Relaxed surfaces of ZnSbAlTe (R3m)

Miller indices refer to the conventional cell with roughly a = 4.3 Å, c = 21.1 Å. A slab's termination, or an adsorbate's site, needn't be the most stable one. Unless it was free, the lattice is the bulk crystal's, which may come from another functional.

A (11-20) slab (7 Al, 7 Sb, 7 Te and 7 Zn atoms), relaxed in r2SCAN+rVV10:
28
Lattice="7.4949 0 0 -2.5016 7.0704 0 0 0 27.2701" pbc="T T F"
Sb 2.59 0.768 6.815
Te 4.926 4.383 7.017
Al 2.691 3.223 7.683
Zn -2.162 6.909 7.68
Al 3.598 0.071 9.178
Zn 6.13 3.579 9.248
Te 6.127 0.918 9.346
Sb 1.089 4.478 9.322
Sb 2.415 0.905 11.433
Zn 7.445 0.05 11.497
Al 2.348 3.557 11.485
Te 4.863 4.447 11.462
Al 3.624 0.037 13.635
Te 6.137 0.92 13.635
Zn 6.151 3.588 13.635
Sb 1.111 4.46 13.635
Zn 7.445 0.05 15.773
Sb 2.415 0.905 15.838
Al 2.348 3.557 15.786
Te 4.863 4.447 15.809
Te 6.127 0.918 17.924
Sb 1.089 4.478 17.948
Zn 6.13 3.579 18.022
Al 3.598 0.071 18.093
Al 2.691 3.223 19.587
Zn -2.162 6.909 19.59
Te 4.926 4.383 20.253
Sb 2.59 0.768 20.455

A (01-18) slab (7 Al, 7 Sb, 7 Te and 7 Zn atoms), relaxed in r2SCAN+rVV10 with the first 12 atoms held:
28
Lattice="4.33 0 0 0 12.2442 0 0 0 27.3176" pbc="T T F"
Te 2.165 4.549 11.479
Zn 0 6.11 11.522
Sb 2.165 10.676 11.485
Al 0 12.194 11.468
Te 0 1.487 13.643
Sb 0 7.613 13.649
Al 2.165 9.131 13.632
Zn 2.165 3.047 13.686
Sb 2.165 4.551 15.813
Al 0 6.069 15.796
Te 2.165 10.668 15.807
Zn 0 12.229 15.85
Sb 2.165 4.415 6.942
Te 2.165 10.496 6.942
Al 0 5.646 7.747
Zn 0 11.756 7.66
Al 2.165 3.028 9.243
Sb 0 1.5 9.32
Zn 2.165 9.29 9.259
Te 0 7.678 9.362
Te 0 7.684 17.919
Sb 0 1.485 17.989
Al 2.165 3.007 17.99
Zn 2.165 9.296 18.137
Zn 0 5.675 19.526
Al 0 11.715 19.689
Te 2.165 4.44 20.253
Sb 2.165 10.455 20.475

A (01-15) slab (6 Al, 6 Sb, 6 Te and 6 Zn atoms), relaxed in r2SCAN+rVV10 with the first 12 atoms held:
24
Lattice="4.33 0 0 2.165 9.4332 0 0 0 30.0884" pbc="T T F"
Zn 4.33 8.925 11.397
Te 2.165 7.396 11.713
Al 4.33 2.916 12.758
Sb 2.165 1.442 13.123
Zn 2.165 6.44 14.206
Te 4.33 4.911 14.522
Al 2.165 0.432 15.566
Sb 2.165 8.391 15.931
Zn 4.33 3.956 17.014
Te 2.165 2.427 17.331
Al 2.165 7.381 18.375
Sb 4.33 5.907 18.74
Sb 2.165 6.122 7.201
Al 4.33 7.343 7.959
Te 2.165 0.416 8.793
Zn 4.33 1.805 9.184
Al 2.165 5.49 9.813
Sb 4.33 4.037 10.356
Te 4.33 0.014 20.037
Zn 2.165 1.648 19.953
Al 4.33 4.822 21.208
Sb 2.165 3.313 21.893
Zn 2.165 7.829 22.055
Te 4.33 6.811 23.028

A (01-15) slab (6 Al, 6 Sb, 6 Te and 6 Zn atoms), relaxed in r2SCAN+rVV10 with the first 12 atoms held:
24
Lattice="4.33 0 0 2.165 9.4332 0 0 0 30.0884" pbc="T T F"
Zn 4.33 8.925 11.397
Te 2.165 7.396 11.713
Al 4.33 2.916 12.758
Sb 2.165 1.442 13.123
Zn 2.165 6.44 14.206
Te 4.33 4.911 14.522
Al 2.165 0.432 15.566
Sb 2.165 8.391 15.931
Zn 4.33 3.956 17.014
Te 2.165 2.427 17.331
Al 2.165 7.381 18.375
Sb 4.33 5.907 18.74
Sb 2.165 6.119 7.193
Al 4.33 7.355 7.928
Te 2.165 0.417 8.789
Zn 4.33 1.81 9.168
Al 2.165 5.493 9.811
Sb 4.33 4.036 10.351
Te 4.33 0.015 20.039
Zn 2.165 1.628 19.952
Al 4.33 4.826 21.231
Sb 2.165 3.378 21.81
Zn 2.165 7.83 22.064
Te 4.33 6.833 23.042

A (10-11) slab (4 Al, 4 Sb, 4 Te and 4 Zn atoms), relaxed in r2SCAN+rVV10 with the first 6 atoms held:
16
Lattice="4.33 0 0 -2.165 7.1754 0 0 0 27.6565" pbc="T T F"
Al 0 3.844 11.297
Sb 2.165 3.213 12.678
Zn 2.165 0.648 13.131
Te 2.165 7.12 14.525
Al 2.165 4.497 14.989
Sb 0 3.866 16.37
Te 2.165 5.961 6.985
Al 2.165 3.764 8.126
Sb 0 2.505 8.979
Zn 2.165 7.032 9.322
Te 0 6.473 10.853
Zn 0 1.305 16.735
Te 2.165 0.452 18.08
Al 0 4.995 18.817
Zn 2.165 2.471 19.575
Sb 2.165 4.79 20.421
